Relaxed point defects in PbTiBe4O7 (P63mc)

Each is one defect in a periodic cell, named by the atoms that it adds and removes. Nearby atoms may have rearranged, and its site needn't be the most stable one. Unless it was free, the lattice is the bulk crystal's, which may come from another functional.

One O vacancy (Be48O83Pb12Ti12), relaxed in r2SCAN:
155
Lattice="-8.189 -4.7279 0 8.189 -4.7279 0 0 0 17.8296" pbc="T T T"
Be -5.458 -3.153 0.532
Be 0 -3.151 0.533
Be 5.459 -3.152 0.533
O -1.393 -7.109 1.118
O 1.394 -7.109 1.119
O -5.459 -4.696 1.118
Pb -2.732 -4.727 1.109
O 0 -4.695 1.118
Pb 2.735 -4.723 1.11
O 5.46 -4.695 1.119
O -4.122 -2.38 1.118
O -1.335 -2.379 1.119
O 1.337 -2.381 1.119
O 4.122 -2.382 1.119
Pb -0.001 -0.007 1.11
Be -1.358 -7.09 2.771
Be 1.36 -7.089 2.769
Be -5.46 -4.738 2.767
Be 0.002 -4.735 2.771
Be 5.461 -4.735 2.771
Be -4.086 -2.359 2.767
Be -1.369 -2.362 2.771
Be 1.372 -2.363 2.771
Be 4.09 -2.361 2.771
O -1.389 -8.653 3.295
O -2.728 -6.336 3.291
O 0.002 -6.305 3.32
O 2.731 -6.34 3.299
O -6.792 -3.923 3.299
O -4.124 -3.923 3.296
O -1.336 -3.926 3.291
O 1.339 -3.926 3.295
O 4.123 -3.925 3.296
O -2.728 -1.576 3.322
O 0.001 -1.608 3.296
O 2.73 -1.578 3.322
Ti -2.724 -4.731 4.438
Ti 2.734 -4.719 4.445
Ti -0.006 -0.008 4.445
Be 0.003 -6.306 4.982
Be -2.726 -1.576 4.984
Be 2.731 -1.579 4.984
Pb 2.727 -7.879 5.509
Pb -2.718 -7.875 5.584
O 0.003 -7.84 5.574
O -6.783 -5.53 5.575
O -4.123 -5.546 5.566
O -1.328 -5.537 5.568
O 1.332 -5.539 5.574
O 4.127 -5.545 5.575
O 6.791 -5.531 5.578
Pb 0.001 -3.165 5.584
O -2.717 -3.112 5.566
O 2.726 -3.116 5.578
Be -0.005 -7.876 7.222
Be -6.811 -5.518 7.222
Be -4.082 -5.541 7.215
Be -1.375 -5.51 7.217
Be 1.359 -5.514 7.222
Be 4.103 -5.526 7.222
Be 6.824 -5.506 7.237
Be 2.721 -3.157 7.237
Be -2.701 -3.15 7.215
O 1.345 -8.677 7.746
O -2.723 -6.284 7.738
O 2.728 -6.282 7.746
O -4.028 -3.978 7.72
O -1.378 -3.956 7.738
O 4.069 -3.963 7.732
O 0.007 -1.543 7.732
O -1.33 -8.68 7.751
O -0.006 -6.3 7.787
O 1.393 -3.964 7.751
O -2.725 -1.578 7.791
O 2.733 -1.579 7.791
Ti -5.399 -3.187 8.844
Ti 5.403 -3.191 8.909
Ti 0.006 -3.083 8.909
Be -0.124 -6.232 9.397
Be -2.716 -1.569 9.448
Be 2.73 -1.591 9.448
Pb 0.1 -9.233 10.017
O -1.33 -7.065 10.037
O -4.109 -7.048 10.034
Pb 2.587 -4.926 10.017
O -0.005 -4.772 10.037
O 5.459 -4.761 10.033
O -5.451 -4.75 10.033
Pb -2.729 -4.728 10.022
O -4.071 -2.36 10.033
O -1.411 -2.373 10.034
O 1.393 -2.347 10.033
Be -1.377 -7.081 11.692
Be -5.458 -4.723 11.691
Be -0.015 -4.723 11.692
Be 5.453 -4.72 11.677
Be -4.098 -2.367 11.691
Be -1.356 -2.358 11.679
Be 1.354 -2.363 11.677
Be 4.094 -2.374 11.679
Be 1.37 -7.095 11.839
O -2.73 -7.878 12.236
O 0.003 -7.834 12.215
O -6.794 -5.526 12.214
O -4.127 -5.531 12.219
O -1.344 -5.528 12.217
O 1.326 -5.542 12.215
O 4.118 -5.537 12.214
O 6.786 -5.531 12.229
O -0.002 -3.153 12.236
O -2.733 -3.117 12.219
O 2.724 -3.111 12.229
O 2.728 -7.879 12.254
Ti -2.732 -4.727 13.362
Ti 2.745 -4.702 13.361
Ti -0.015 -0.027 13.361
Be -2.725 -7.877 13.902
Be -5.458 -3.152 13.93
Be 0 -3.158 13.902
O -1.4 -8.645 14.495
Pb -5.464 -6.292 14.467
O -2.732 -6.343 14.494
Pb -0.008 -6.299 14.528
O 2.731 -6.341 14.494
Pb 5.447 -6.306 14.467
O -6.791 -3.922 14.494
O -4.128 -3.921 14.5
O -1.332 -3.919 14.494
O 1.327 -3.921 14.495
O 4.131 -3.92 14.495
O 0.001 -1.618 14.495
Be -2.733 -6.308 16.146
Be 2.73 -6.306 16.144
Be -6.822 -3.939 16.144
Be -1.363 -3.935 16.146
Be 1.361 -3.936 16.144
Be 4.098 -3.937 16.149
Be 6.819 -3.938 16.144
Be -0.001 -1.581 16.149
Be -4.098 -3.938 16.15
O -0.001 -7.911 16.664
O -4.065 -5.499 16.668
O -1.392 -5.5 16.661
O 1.391 -5.5 16.664
O 4.065 -5.497 16.667
O -5.46 -3.152 16.709
O -2.73 -3.186 16.668
O -0.001 -3.151 16.709
O 2.729 -3.187 16.666
O 5.458 -3.152 16.709
O -1.335 -0.77 16.666
O 1.334 -0.771 16.667
Ti 0.002 -6.305 17.823
Ti -2.729 -1.575 17.809
Ti 2.729 -1.577 17.809
